Relaxed structures: Pnma Mg2SiO4(101) on Imma Zn2SnO4(011) [spinel (111)]

1 cell of Mg2SiO4(101) on 2 of Zn2SnO4(011), with [010] along [100]; the film is strained by +0.7% and −4.5% in the plane and +1.3% along its normal. The learned potential PET-MAD placed the film on the substrate, for up to three pairs of terminations. DFT then relaxed up to 6 Å on each side of the interface, with the rest of the substrate held and the rest of the film rigid, and the same atoms of each slab alone.

The interface (40 Mg, 160 O, 20 Si, 20 Sn and 40 Zn atoms), relaxed in r2SCAN+rVV10:
280
Lattice="5.9844 0 0 0 10.6713 0 0 0 60.48" pbc="T T F"
O 5.638 3.156 6.774
O 2.613 8.488 6.794
O 2.659 1.161 6.921
O 5.6 6.487 6.911
Zn 1.146 7.531 7.544
Zn 4.21 2.187 7.621
Zn 1.227 2.18 7.942
Sn 5.777 4.772 7.98
Zn 4.189 7.495 7.957
Sn 2.795 10.119 7.98
O 4.338 0.532 9.02
O 2.949 3.024 9.037
O 1.332 5.837 9.005
O 0.009 8.357 9.039
O 1.465 0.47 9.219
O 0.108 3.233 9.25
O 4.453 5.805 9.223
O 3.205 8.623 9.26
Zn 2.838 4.819 9.887
Zn 5.829 10.152 9.88
Sn 2.984 1.45 10.364
Sn 0.001 6.785 10.357
Zn 5.981 3.354 11.133
Zn 2.993 8.69 11.139
O 1.613 2.323 11.7
O 4.37 2.333 11.684
O 0.008 5.227 11.698
O 1.383 7.667 11.681
O 4.613 7.655 11.7
O 2.994 10.564 11.702
O 2.97 4.962 11.845
O 5.96 10.295 11.841
Zn 1.496 0.585 12.949
Zn 4.488 0.585 12.949
Sn 2.992 3.253 12.949
Zn 1.496 5.92 12.949
Zn 4.488 5.92 12.949
Sn 0 8.588 12.949
O 2.992 1.537 14.054
O 0 6.873 14.054
O 0 1.331 14.202
O 1.593 4.168 14.21
O 4.391 4.168 14.21
O 2.992 6.667 14.202
O 1.399 9.504 14.21
O 4.585 9.504 14.21
Zn 0 3.172 14.928
Zn 2.992 8.508 14.928
Sn 2.992 5.075 15.479
Sn 0 10.41 15.479
Zn 2.992 1.641 16.03
Zn 0 6.977 16.03
O 1.399 0.645 16.747
O 4.585 0.645 16.747
O 1.593 5.981 16.747
O 4.391 5.981 16.747
O 2.992 3.482 16.755
O 0 8.818 16.755
O 0 3.276 16.904
O 2.992 8.612 16.904
Sn 0 1.561 18.009
Zn 1.496 4.229 18.009
Zn 4.488 4.229 18.009
Sn 2.992 6.897 18.009
Zn 1.496 9.565 18.009
Zn 4.488 9.565 18.009
O 2.992 5.181 19.114
O 0 10.517 19.114
O 1.399 2.477 19.271
O 4.585 2.477 19.271
O 0 4.975 19.263
O 1.593 7.812 19.271
O 4.391 7.812 19.271
O 2.992 10.311 19.263
Zn 2.992 1.48 19.988
Zn 0 6.816 19.988
Sn 0 3.383 20.539
Sn 2.992 8.719 20.539
Zn 2.992 5.286 21.09
Zn 0 10.621 21.09
O 0 1.791 21.816
O 1.399 4.289 21.808
O 4.585 4.289 21.808
O 2.992 7.126 21.816
O 1.593 9.625 21.808
O 4.391 9.625 21.808
O 2.992 1.585 21.964
O 0 6.921 21.964
Zn 1.496 2.537 23.069
Zn 4.488 2.537 23.069
Sn 0 5.205 23.069
Zn 1.496 7.873 23.069
Zn 4.488 7.873 23.069
Sn 2.992 10.541 23.069
O 0 3.49 24.175
O 2.992 8.825 24.175
O 1.593 0.785 24.331
O 4.391 0.785 24.331
O 2.992 3.284 24.323
O 1.399 6.121 24.331
O 4.585 6.121 24.331
O 0 8.619 24.323
Zn 2.992 5.125 25.049
Zn 0 10.46 25.049
Sn 2.992 1.692 25.6
Sn 0 7.027 25.6
Zn 0 3.594 26.151
Zn 2.992 8.93 26.151
O 3.065 0.087 26.818
O 5.91 5.407 26.805
O 1.46 7.851 26.822
O 1.577 2.551 26.889
O 4.622 7.917 26.922
O 4.358 2.593 26.981
O 0.042 10.564 26.981
O 3.004 5.178 27.058
Zn 1.476 6.037 27.927
Zn 1.524 0.754 28.05
Zn 4.554 0.824 28.083
Sn 0.134 8.827 28.133
Zn 4.468 6.116 28.152
Sn 2.89 3.477 28.292
O 0.111 7.029 29.145
O 1.597 9.741 29.104
O 1.293 4.357 29.171
O 4.743 9.789 29.232
O 2.892 1.679 29.297
O 4.228 4.469 29.486
O 3.125 6.933 29.719
Zn 3.126 8.824 29.675
O 5.851 1.515 29.78
Zn 5.765 3.395 29.859
Zn 1.032 5.963 30.495
Zn 2.125 0.72 30.87
Sn 5.139 0.093 31.063
Sn 3.916 5.921 31.264
O 3.409 9.884 31.379
O 5.66 5.28 31.703
O 2.226 5.131 31.758
O 0.847 10.179 31.77
Mg 2.233 8.821 32.533
O 5.001 1.321 32.694
O 2.347 1.564 32.714
Mg 2.098 3.529 32.73
O 3.623 7.319 32.805
O 0.784 7.663 33.281
Mg 0.695 0.498 33.642
Si 3.742 1.802 33.639
Mg 0.566 5.755 33.596
O 3.717 3.403 33.767
O 0.631 3.797 33.856
O 1.943 9.67 34.29
O 5.346 9.699 34.3
Si 3.613 6.765 34.368
Si 0.598 8.703 34.533
O 2.335 5.826 34.728
O 4.928 5.891 34.739
O 3.665 1.154 35.132
O 0.644 1.522 35.287
Si 0.633 3.171 35.31
Mg 3.671 9.78 35.396
Mg 3.651 4.329 35.544
O 3.598 7.829 35.615
O 0.624 8.024 36.013
O 1.946 3.463 36.242
O 5.324 3.466 36.257
Mg 2.116 6.796 36.642
Mg 2.155 1.478 36.661
Mg 5.125 1.468 36.672
Mg 5.114 6.821 36.659
O 2.346 10.162 37.145
O 4.92 10.157 37.16
O 3.627 5.576 37.294
O 0.631 5.784 37.629
Mg 0.644 9.263 37.802
Mg 0.639 3.854 37.957
O 3.628 1.455 38.093
O 0.641 1.802 38.077
Si 3.629 10.485 38.107
O 1.951 7.715 38.573
O 5.307 7.715 38.574
Si 3.629 4.886 38.756
Si 0.637 6.809 38.924
O 2.314 3.979 39.106
O 4.944 3.981 39.107
Si 0.636 1.21 39.572
O 3.629 9.894 39.609
O 0.639 10.239 39.586
Mg 3.629 7.842 39.761
Mg 3.628 2.428 39.859
O 3.628 5.904 40.056
O 0.637 6.148 40.395
O 1.932 1.534 40.52
O 5.324 1.532 40.519
Mg 2.133 4.886 41.012
Mg 5.125 4.886 41.012
Mg 2.134 10.223 41.013
Mg 5.125 10.222 41.012
O 2.333 8.24 41.505
O 4.926 8.241 41.506
O 3.629 3.626 41.632
O 0.638 3.87 41.97
Mg 0.637 7.345 42.165
Mg 0.637 1.932 42.264
O 3.628 10.206 42.439
O 0.636 10.552 42.416
Si 3.629 8.564 42.453
O 1.951 5.794 42.92
O 5.307 5.795 42.92
Si 3.629 2.965 43.102
Si 0.637 4.888 43.271
O 2.314 2.058 43.452
O 4.944 2.06 43.453
O 0.639 8.318 43.932
Si 0.636 9.96 43.918
O 3.629 7.974 43.956
Mg 3.629 5.921 44.107
Mg 3.628 0.507 44.205
O 3.628 3.983 44.403
O 0.637 4.227 44.741
O 1.932 10.285 44.867
O 5.324 10.283 44.865
Mg 2.133 2.965 45.358
Mg 5.125 2.965 45.359
Mg 2.134 8.303 45.359
Mg 5.125 8.301 45.358
O 2.333 6.319 45.852
O 4.926 6.32 45.852
O 3.629 1.705 45.978
O 0.638 1.949 46.316
Mg 0.637 5.424 46.511
Mg 0.637 0.011 46.61
Si 3.629 6.643 46.799
O 3.628 8.285 46.785
O 0.636 8.631 46.762
O 1.951 3.873 47.266
O 5.307 3.874 47.266
Si 3.629 1.044 47.448
Si 0.637 2.967 47.617
O 2.314 0.138 47.798
O 4.944 0.139 47.8
O 3.629 6.053 48.302
O 0.639 6.397 48.279
Si 0.636 8.04 48.264
Mg 3.629 4 48.453
Mg 3.636 9.256 48.575
O 3.626 2.067 48.734
O 0.633 2.28 49.062
O 1.932 8.375 49.199
O 5.336 8.365 49.224
Mg 2.109 1.034 49.675
Mg 5.141 1.047 49.698
Mg 2.128 6.398 49.733
Mg 5.164 6.361 49.739
O 4.893 4.359 50.149
O 2.299 4.398 50.164
O 3.629 10.53 50.382
O 0.629 0.019 50.701
Mg 0.618 3.578 50.909
Mg 0.669 8.739 50.975
Si 3.599 4.676 51.099
O 3.657 6.314 51.1
O 0.673 6.702 51.208
O 1.941 2.003 51.514
O 5.362 2.019 51.566
Si 3.571 9.838 51.853
Si 0.671 1.09 51.966
O 2.343 8.851 52.068
O 4.909 8.888 52.166
Mg 3.618 2.024 52.431
O 3.583 3.974 52.561
O 0.498 4.525 52.701
Mg 3.603 7.346 52.742
Si 0.763 6.155 52.788
O 3.756 0.224 53.107
O 0.709 0.566 53.46
O 2.1 6.498 53.577
O 5.332 6.601 53.611
Mg 4.853 4.757 53.686
Mg 5.381 9.968 53.699

The strained slab of Pnma Mg2SiO4(101) alone (40 Mg, 80 O and 20 Si atoms), relaxed in r2SCAN+rVV10:
140
Lattice="5.9844 0 0 0 10.6713 0 0 0 34.56" pbc="T T F"
O 2.345 1.256 6.846
Mg 1.856 3.096 6.779
Mg 2.405 8.59 6.765
O 5.094 1.372 6.868
O 3.706 7.307 6.993
O 0.774 7.648 7.336
Mg 0.601 0.522 7.733
Si 3.76 1.714 7.671
O 3.483 3.342 7.755
O 0.599 3.899 7.907
Mg 0.629 5.851 8.039
O 1.915 9.656 8.297
O 5.327 9.684 8.379
Si 3.667 6.785 8.494
Si 0.575 8.701 8.598
O 2.374 5.856 8.889
O 4.935 5.87 8.944
O 3.672 1.171 9.251
O 0.666 1.557 9.366
Si 0.604 3.198 9.371
Mg 3.661 9.806 9.498
Mg 3.607 4.296 9.554
O 3.623 7.852 9.759
O 0.636 8.006 10.066
O 1.9 3.515 10.316
O 5.285 3.472 10.299
Mg 2.172 1.514 10.728
Mg 5.12 1.479 10.741
Mg 2.15 6.824 10.77
Mg 5.101 6.834 10.795
O 2.346 10.177 11.232
O 4.926 10.169 11.258
O 3.625 5.589 11.398
O 0.634 5.803 11.726
Mg 0.646 9.287 11.9
Mg 0.637 3.869 12.043
O 3.629 1.473 12.186
O 0.64 1.818 12.165
Si 3.63 10.502 12.2
O 1.952 7.732 12.667
O 5.308 7.733 12.667
Si 3.63 4.903 12.849
Si 0.637 6.826 13.018
O 2.315 3.997 13.199
O 4.945 3.998 13.201
Si 0.637 1.227 13.665
O 3.629 9.912 13.703
O 0.639 10.257 13.68
Mg 3.63 7.859 13.854
Mg 3.628 2.446 13.953
O 3.629 5.922 14.15
O 0.637 6.165 14.488
O 5.325 1.55 14.612
O 1.932 1.552 14.614
Mg 2.133 4.903 15.106
Mg 5.125 4.903 15.106
Mg 2.134 10.241 15.107
Mg 5.125 10.239 15.105
O 2.334 8.257 15.599
O 4.926 8.259 15.599
O 3.63 3.643 15.725
O 0.638 3.888 16.063
Mg 0.638 7.362 16.258
Mg 0.638 1.95 16.357
Si 3.63 8.581 16.547
O 3.629 10.223 16.533
O 0.637 10.569 16.51
O 1.952 5.812 17.013
O 5.308 5.812 17.013
Si 3.63 2.982 17.195
Si 0.637 4.905 17.364
O 2.315 2.076 17.545
O 4.945 2.077 17.547
O 3.629 7.991 18.049
O 0.639 8.336 18.026
Si 0.637 9.978 18.011
Mg 3.63 5.938 18.201
Mg 3.628 0.525 18.299
O 3.629 4.001 18.496
O 0.637 4.244 18.834
O 1.932 10.302 18.96
O 5.325 10.3 18.959
Mg 2.133 2.982 19.452
Mg 5.125 2.982 19.452
Mg 2.134 8.32 19.453
Mg 5.125 8.318 19.452
O 2.334 6.337 19.945
O 4.926 6.338 19.946
O 3.63 1.722 20.072
O 0.638 1.967 20.409
Mg 0.638 5.441 20.604
Mg 0.638 0.029 20.703
Si 3.63 6.66 20.893
O 3.629 8.302 20.879
O 0.637 8.648 20.856
O 1.952 3.891 21.359
O 5.308 3.891 21.36
Si 3.63 1.062 21.542
Si 0.637 2.985 21.71
O 2.315 0.155 21.892
O 4.945 0.156 21.893
O 3.629 6.07 22.395
O 0.639 6.415 22.372
Si 0.637 8.057 22.358
Mg 3.63 4.017 22.547
Mg 3.637 9.274 22.668
O 3.627 2.084 22.828
O 0.633 2.297 23.155
O 1.933 8.392 23.293
O 5.336 8.382 23.318
Mg 2.11 1.052 23.768
Mg 5.141 1.065 23.792
Mg 2.128 6.415 23.826
Mg 5.164 6.379 23.833
O 4.893 4.376 24.242
O 2.299 4.415 24.257
O 3.63 10.547 24.475
O 0.629 0.037 24.795
Mg 0.618 3.596 25.002
Mg 0.67 8.756 25.069
Si 3.599 4.694 25.193
O 3.658 6.332 25.193
O 0.674 6.719 25.302
O 1.941 2.02 25.608
O 5.362 2.036 25.659
Si 3.571 9.856 25.946
Si 0.672 1.107 26.059
O 2.344 8.868 26.162
O 4.909 8.906 26.26
Mg 3.619 2.042 26.525
O 3.584 3.991 26.654
O 0.498 4.543 26.795
Mg 3.603 7.364 26.835
Si 0.764 6.173 26.882
O 3.757 0.242 27.2
O 0.71 0.584 27.554
O 2.1 6.516 27.671
O 5.332 6.619 27.705
Mg 4.854 4.774 27.78
Mg 5.381 9.985 27.792

The interface (40 Mg, 160 O, 20 Si, 20 Sn and 40 Zn atoms), relaxed in r2SCAN+rVV10:
280
Lattice="5.9844 0 0 0 10.6713 0 0 0 60.48" pbc="T T F"
O 0.385 3.166 6.625
O 3.375 8.499 6.629
O 3.368 1.16 6.76
O 0.375 6.496 6.763
Zn 1.829 2.198 7.419
Zn 4.825 7.536 7.415
Zn 4.784 2.167 7.801
Sn 0.211 4.777 7.826
Zn 1.789 7.5 7.806
Sn 3.202 10.115 7.825
O 4.651 5.859 8.849
O 1.658 0.525 8.851
O 3.006 3.026 8.888
O 0.009 8.362 8.89
O 4.524 0.464 9.07
O 5.816 3.26 9.097
O 1.532 5.799 9.072
O 2.813 8.6 9.098
Zn 3.155 4.82 9.729
Zn 0.162 10.155 9.729
Sn 3.001 1.45 10.206
Sn 0.007 6.785 10.206
Zn -0.001 3.353 10.978
Zn 2.991 8.686 10.98
O 1.611 2.333 11.523
O 4.368 2.323 11.549
O 5.977 5.226 11.542
O 1.374 7.657 11.548
O 4.604 7.669 11.525
O 2.985 10.561 11.542
O 3.014 4.961 11.687
O 0.022 10.297 11.687
Zn 1.496 0.585 12.793
Zn 4.488 0.585 12.793
Sn 2.992 3.253 12.793
Zn 1.496 5.92 12.793
Zn 4.488 5.92 12.793
Sn 0 8.588 12.793
O 2.992 1.537 13.898
O 0 6.873 13.898
O 0 1.331 14.046
O 2.992 6.667 14.046
O 1.593 4.168 14.054
O 4.391 4.168 14.054
O 1.399 9.504 14.054
O 4.585 9.504 14.054
Zn 0 3.172 14.772
Zn 2.992 8.508 14.772
Sn 2.992 5.075 15.323
Sn 0 10.41 15.323
Zn 2.992 1.641 15.874
Zn 0 6.977 15.874
O 1.399 0.645 16.591
O 4.585 0.645 16.591
O 2.992 3.482 16.599
O 1.593 5.981 16.591
O 4.391 5.981 16.591
O 0 8.818 16.599
O 0 3.276 16.748
O 2.992 8.612 16.748
Sn 0 1.561 17.853
Zn 1.496 4.229 17.853
Zn 4.488 4.229 17.853
Sn 2.992 6.897 17.853
Zn 1.496 9.565 17.853
Zn 4.488 9.565 17.853
O 2.992 5.181 18.958
O 0 10.517 18.958
O 1.399 2.477 19.115
O 4.585 2.477 19.115
O 0 4.975 19.107
O 1.593 7.812 19.115
O 4.391 7.812 19.115
O 2.992 10.311 19.107
Zn 2.992 1.48 19.832
Zn 0 6.816 19.832
Sn 0 3.383 20.383
Sn 2.992 8.719 20.383
Zn 2.992 5.286 20.934
Zn 0 10.621 20.934
O 0 1.791 21.66
O 1.399 4.289 21.652
O 4.585 4.289 21.652
O 2.992 7.126 21.66
O 1.593 9.625 21.652
O 4.391 9.625 21.652
O 2.992 1.585 21.808
O 0 6.921 21.808
Zn 1.496 2.537 22.913
Zn 4.488 2.537 22.913
Sn 0 5.205 22.913
Zn 1.496 7.873 22.913
Zn 4.488 7.873 22.913
Sn 2.992 10.541 22.913
O 0 3.49 24.019
O 2.992 8.825 24.019
O 1.593 0.785 24.175
O 4.391 0.785 24.175
O 2.992 3.284 24.167
O 1.399 6.121 24.175
O 4.585 6.121 24.175
O 0 8.619 24.167
Zn 2.992 5.125 24.892
Zn 0 10.46 24.892
Sn 2.992 1.692 25.444
Sn 0 7.027 25.444
Zn 0 3.594 25.995
Zn 2.992 8.93 25.995
O 0.017 5.408 26.606
O 2.991 0.106 26.731
O 4.411 2.53 26.704
O 1.433 7.912 26.704
O 4.569 7.91 26.716
O 1.646 2.613 26.794
O 2.994 5.263 26.881
O 0.036 10.56 26.876
Zn 1.437 6.006 27.889
Sn 0.02 8.81 27.929
Zn 1.521 0.888 28.017
Zn 4.532 0.863 27.958
Zn 4.533 6.069 27.96
Sn 3.096 3.527 28.065
O 4.689 4.352 28.85
O 0.058 7.037 28.916
O 4.533 9.775 29.078
O 3.051 1.801 29.239
O 1.714 4.509 29.219
O 1.461 9.775 29.161
O 0.092 1.548 29.418
Zn 2.976 8.695 29.611
Zn 0.081 3.542 29.818
O 3.278 6.886 29.993
Sn 5.941 10.45 30.482
Zn 5.255 6.78 30.87
Zn 3.163 2.173 31.127
Sn 2.202 5.516 31.092
O 5.89 8.597 31.172
O 3.512 4.116 31.327
O 0.259 5.031 31.386
O 5.143 0.391 32.106
Mg 4.78 3.705 32.711
O 2.084 6.68 32.778
Mg 4.962 9.089 32.813
O 4.698 6.909 32.898
O 3.35 2.222 33.011
O 0.289 2.606 33.431
Si 3.319 7.256 33.748
Mg 0.379 6.08 33.781
O 3.314 8.869 33.815
Mg 0.267 0.713 33.86
O 0.386 9.405 34.028
O 5.08 4.583 34.421
Si 3.301 1.638 34.515
O 1.658 4.616 34.474
Si 0.432 3.617 34.705
O 4.577 0.707 34.927
O 1.991 0.761 34.891
O 3.321 6.7 35.286
O 0.363 7.09 35.425
Si 0.371 8.739 35.46
Mg 3.337 4.657 35.56
Mg 3.32 9.846 35.638
O 3.34 2.708 35.77
O 0.354 2.911 36.167
O 1.666 9.015 36.411
O 5.032 9.016 36.385
Mg 1.847 1.687 36.817
Mg 4.825 1.683 36.804
Mg 1.856 7.02 36.815
Mg 4.824 7.034 36.803
O 2.05 5.037 37.315
O 4.626 5.04 37.295
O 3.334 0.455 37.449
O 0.345 0.666 37.781
Mg 0.346 4.143 37.96
Mg 0.348 9.405 38.109
O 3.342 7.008 38.245
O 0.346 7.351 38.227
Si 3.341 5.366 38.259
O 1.663 2.596 38.725
O 5.019 2.596 38.725
Si 3.341 10.438 38.907
Si 0.349 1.69 39.076
O 2.026 9.533 39.259
O 4.656 9.531 39.257
O 0.347 5.12 39.738
Si 0.349 6.762 39.723
O 3.342 4.775 39.761
Mg 3.341 2.723 39.913
Mg 3.342 7.981 40.011
O 3.342 0.785 40.208
O 0.349 1.029 40.546
O 1.646 7.085 40.671
O 5.038 7.087 40.672
Mg 1.845 5.103 41.164
Mg 4.836 5.104 41.165
Mg 1.845 10.438 41.164
Mg 4.837 10.438 41.164
O 2.045 3.122 41.658
O 4.637 3.121 41.657
O 3.341 9.178 41.783
O 0.348 9.422 42.121
Mg 0.348 2.226 42.316
Mg 0.348 7.485 42.415
Si 3.341 3.445 42.605
O 3.342 5.087 42.591
O 0.349 5.433 42.568
O 1.663 0.676 43.072
O 5.019 0.675 43.071
Si 3.341 8.517 43.254
Si 0.349 10.44 43.422
O 2.026 7.612 43.605
O 4.656 7.611 43.604
O 3.342 2.855 44.107
O 0.347 3.199 44.084
Si 0.349 4.841 44.07
Mg 3.341 0.802 44.259
Mg 3.342 6.06 44.357
O 3.342 9.536 44.554
O 0.349 9.779 44.893
O 1.646 5.164 45.017
O 5.038 5.166 45.018
Mg 1.845 3.182 45.51
Mg 4.836 3.184 45.511
Mg 1.845 8.517 45.511
Mg 4.837 8.517 45.51
O 2.045 1.201 46.004
O 4.637 1.2 46.003
O 3.341 7.257 46.13
O 0.348 7.502 46.468
Mg 0.348 0.305 46.663
Mg 0.348 5.564 46.762
O 3.342 3.166 46.937
O 0.349 3.512 46.914
Si 3.341 1.524 46.951
O 1.663 9.426 47.418
O 5.019 9.426 47.418
Si 3.341 6.597 47.6
Si 0.349 8.52 47.769
O 4.656 5.69 47.95
O 2.026 5.691 47.952
O 0.347 1.278 48.43
Si 0.349 2.92 48.416
O 3.342 0.934 48.454
Mg 3.341 9.552 48.605
Mg 3.334 4.137 48.726
O 3.344 7.619 48.886
O 0.353 7.832 49.214
O 1.634 3.246 49.376
O 5.038 3.256 49.351
Mg 4.861 6.587 49.827
Mg 1.806 1.242 49.891
Mg 4.843 1.279 49.885
Mg 1.829 6.599 49.85
O 2.078 9.911 50.301
O 4.671 9.95 50.315
O 3.341 5.411 50.534
O 0.357 5.572 50.853
Mg 0.317 3.62 51.127
Mg 0.368 9.13 51.061
O 3.313 1.195 51.252
Si 3.371 10.229 51.251
O 0.312 1.583 51.36
O 1.608 7.571 51.718
O 5.029 7.555 51.666
Si 3.4 4.719 52.004
Si 0.314 6.642 52.118
O 4.627 3.732 52.22
O 2.062 3.769 52.318
Mg 3.352 7.577 52.583
O 3.387 9.526 52.712
Si 0.222 1.036 52.94
Mg 3.368 2.227 52.893
O 0.488 10.078 52.853
O 3.214 5.777 53.259
O 0.277 6.119 53.612
O 4.87 1.379 53.729
O 1.638 1.482 53.763
Mg 2.117 10.309 53.838
Mg 1.589 4.849 53.85

The interface (40 Mg, 160 O, 20 Si, 20 Sn and 40 Zn atoms), relaxed in r2SCAN+rVV10:
280
Lattice="5.9844 0 0 0 10.6713 0 0 0 60.48" pbc="T T F"
O 1.141 1.829 6.729
O 4.209 2.967 6.727
O 1.849 7.165 6.727
O 4.768 8.301 6.729
Zn 2.827 1.986 7.425
Zn 0.166 7.317 7.423
Sn 5.843 2.857 7.751
Sn 3.134 8.191 7.751
Zn 2.961 4.968 8.722
Zn 0.034 10.305 8.723
O 1.291 4.007 8.958
O 1.703 9.341 8.958
O 4.59 4.036 9.189
O 4.386 9.373 9.189
O 2.933 1.401 9.34
O 5.865 1.467 9.261
O 0.055 6.736 9.34
O 3.105 6.803 9.261
Sn 0.003 4.966 10.344
Sn 2.99 10.302 10.343
Zn 1.426 2.261 10.422
Zn 1.562 7.598 10.422
Zn 4.45 2.323 10.454
Zn 4.523 7.658 10.454
O 0.018 3.263 11.499
O 2.971 8.599 11.499
O 1.583 0.518 11.642
O 1.408 5.852 11.643
O 4.378 0.527 11.666
O 2.961 3.04 11.665
O 4.598 5.862 11.667
O 0.026 8.376 11.666
Zn 2.992 4.864 12.374
Zn 0 10.199 12.374
Sn 2.992 1.431 12.925
Sn 0 6.766 12.925
Zn 0 3.333 13.477
Zn 2.992 8.669 13.477
O 1.593 2.337 14.194
O 4.391 2.337 14.194
O 0 5.174 14.202
O 1.399 7.672 14.194
O 4.585 7.672 14.194
O 2.992 10.51 14.202
O 2.992 4.968 14.35
O 0 10.304 14.35
Zn 1.496 0.585 15.456
Zn 4.488 0.585 15.456
Sn 2.992 3.253 15.456
Zn 1.496 5.92 15.456
Zn 4.488 5.92 15.456
Sn 0 8.588 15.456
O 2.992 1.537 16.561
O 0 6.873 16.561
O 0 1.331 16.709
O 1.593 4.168 16.717
O 4.391 4.168 16.717
O 2.992 6.667 16.709
O 1.399 9.504 16.717
O 4.585 9.504 16.717
Zn 0 3.172 17.435
Zn 2.992 8.508 17.435
Sn 2.992 5.075 17.986
Sn 0 10.41 17.986
Zn 2.992 1.641 18.537
Zn 0 6.977 18.537
O 1.399 0.645 19.254
O 4.585 0.645 19.254
O 2.992 3.482 19.263
O 1.593 5.981 19.254
O 4.391 5.981 19.254
O 0 8.818 19.263
O 0 3.276 19.411
O 2.992 8.612 19.411
Sn 0 1.561 20.516
Zn 1.496 4.229 20.516
Zn 4.488 4.229 20.516
Sn 2.992 6.897 20.516
Zn 1.496 9.565 20.516
Zn 4.488 9.565 20.516
O 2.992 5.181 21.621
O 0 10.517 21.621
O 1.399 2.477 21.778
O 4.585 2.477 21.778
O 0 4.975 21.77
O 1.593 7.812 21.778
O 4.391 7.812 21.778
O 2.992 10.311 21.77
Zn 2.992 1.48 22.495
Zn 0 6.816 22.495
Sn 0 3.383 23.046
Sn 2.992 8.719 23.046
Zn 2.992 5.286 23.597
Zn 0 10.621 23.597
O 0 1.791 24.323
O 1.399 4.289 24.315
O 4.585 4.289 24.315
O 2.992 7.126 24.323
O 1.593 9.625 24.315
O 4.391 9.625 24.315
O 2.992 1.585 24.471
O 0 6.921 24.471
Zn 1.496 2.537 25.577
Zn 4.488 2.537 25.577
Sn 0 5.205 25.577
Zn 1.496 7.873 25.577
Zn 4.488 7.873 25.577
Sn 2.992 10.541 25.577
O 2.983 8.816 26.644
O 5.965 3.52 26.702
O 5.964 8.56 26.717
O 1.649 0.841 26.778
O 4.373 0.808 26.81
O 3.013 3.206 26.916
O 1.365 6.067 26.92
O 4.554 6.066 26.895
Zn 0.002 10.458 27.139
Zn 2.963 5.003 27.639
Sn 5.913 7.055 28.094
Sn 2.981 1.635 28.273
Zn 5.848 3.879 28.638
Zn 2.981 9.022 28.597
O 0.564 10.543 28.942
O 1.405 7.987 29.201
O 1.464 2.743 29.326
O 4.626 8.094 29.313
O 3.377 0.032 29.429
O 4.411 2.667 29.512
O 5.941 5.62 29.604
O 3.041 5.007 29.652
Zn 0.018 1.495 29.821
Zn 1.741 6.319 30.271
Sn 0.074 9.209 30.289
Sn 2.812 3.428 30.919
Zn 4.541 6.561 30.918
O 5.654 0.297 31.297
Zn 3.744 0.271 31.533
O 2.867 7.084 31.544
O 2.432 1.633 31.587
O 0.004 7.889 31.763
Mg 1.176 0.564 32.627
O 3.995 3.962 32.597
O 1.48 4.083 32.556
O 2.681 9.949 32.879
Mg 1.55 6.976 32.951
Mg 5.654 3.243 33.582
Si 2.732 4.407 33.647
O 5.769 10.195 33.636
Mg 5.449 8.333 33.709
O 5.778 6.389 33.843
O 2.771 5.95 33.994
O 0.876 1.695 34.242
O 4.322 1.676 34.297
Si 2.662 9.376 34.387
O 1.43 8.323 34.583
Si 5.564 0.73 34.668
O 3.942 8.506 34.89
O 2.661 3.715 35.136
O 5.657 4.142 35.295
Si 5.688 5.792 35.312
Mg 2.63 1.732 35.388
O 2.532 10.433 35.641
Mg 2.708 6.931 35.684
O 5.596 0.096 36.167
O 0.981 6.08 36.303
O 4.403 6.09 36.289
Mg 1.167 4.096 36.692
Mg 4.137 4.089 36.678
Mg 1.108 9.48 36.724
Mg 4.104 9.494 36.732
O 1.35 2.123 37.193
O 3.916 2.123 37.207
O 2.616 8.226 37.347
O 5.618 8.432 37.672
Mg 5.623 1.255 37.878
Mg 5.634 6.482 37.982
O 2.63 4.098 38.145
O 5.628 4.426 38.121
Si 2.631 2.456 38.158
O 0.953 10.358 38.625
O 4.309 10.358 38.625
Si 2.631 7.529 38.807
Si 5.623 9.452 38.976
O 1.316 6.622 39.157
O 3.946 6.623 39.159
O 5.625 2.211 39.638
Si 5.622 3.853 39.623
O 2.63 1.866 39.661
Mg 2.631 10.485 39.812
Mg 2.63 5.071 39.911
O 2.63 8.547 40.108
O 5.623 8.79 40.446
O 0.933 4.177 40.572
O 4.326 4.175 40.571
Mg 1.136 2.195 41.065
Mg 4.127 2.193 41.064
Mg 1.135 7.528 41.064
Mg 4.127 7.529 41.064
O 1.335 0.212 41.557
O 3.927 0.213 41.558
O 2.631 6.269 41.683
O 5.624 6.513 42.021
Mg 5.623 9.988 42.216
Mg 5.623 4.575 42.315
Si 2.631 0.535 42.505
O 2.63 2.177 42.491
O 5.622 2.523 42.468
O 0.953 8.437 42.971
O 4.309 8.438 42.971
Si 2.631 5.608 43.154
Si 5.623 7.531 43.322
O 1.316 4.701 43.504
O 3.946 4.703 43.505
O 5.625 0.29 43.984
Si 5.622 1.932 43.97
O 2.63 10.617 44.007
Mg 2.631 8.564 44.159
Mg 2.63 3.15 44.257
O 2.63 6.626 44.454
O 5.623 6.87 44.793
O 0.933 2.256 44.918
O 4.326 2.255 44.917
Mg 1.136 0.274 45.411
Mg 4.127 0.272 45.41
Mg 1.135 5.608 45.41
Mg 4.127 5.608 45.41
O 1.335 8.962 45.903
O 3.927 8.963 45.904
O 2.631 4.348 46.03
O 5.624 4.592 46.367
Mg 5.623 8.067 46.563
Mg 5.623 2.654 46.662
O 2.63 0.257 46.837
O 5.622 0.602 46.814
Si 2.631 9.286 46.851
O 0.953 6.516 47.317
O 4.309 6.517 47.318
Si 2.631 3.687 47.5
Si 5.623 5.61 47.669
O 1.316 2.78 47.85
O 3.946 2.782 47.851
Si 5.622 0.011 48.316
O 5.625 9.04 48.33
O 2.63 8.696 48.354
Mg 2.631 6.643 48.505
Mg 2.638 1.228 48.626
O 2.628 4.71 48.786
O 5.619 4.923 49.114
O 0.934 0.346 49.251
O 4.337 0.336 49.276
Mg 1.111 3.677 49.727
Mg 4.142 3.69 49.75
Mg 1.129 9.041 49.784
Mg 4.165 9.004 49.791
O 1.301 7.041 50.215
O 3.894 7.002 50.201
O 2.631 2.502 50.433
O 5.615 2.662 50.753
Mg 5.655 0.711 51.027
Mg 5.604 6.221 50.96
Si 2.601 7.319 51.151
O 2.659 8.957 51.152
O 5.659 9.345 51.26
O 0.942 4.646 51.566
O 4.363 4.662 51.617
Si 2.572 1.81 51.904
Si 5.657 3.733 52.018
O 1.345 0.822 52.12
O 3.91 0.86 52.218
Mg 2.62 4.667 52.483
O 2.585 6.616 52.612
O 5.484 7.168 52.753
Si 5.75 8.798 52.84
Mg 2.604 9.989 52.793
O 2.758 2.867 53.158
O 5.695 3.209 53.512
O 1.102 9.141 53.629
Mg 3.855 7.4 53.738
O 4.334 9.244 53.663
Mg 4.382 1.939 53.75
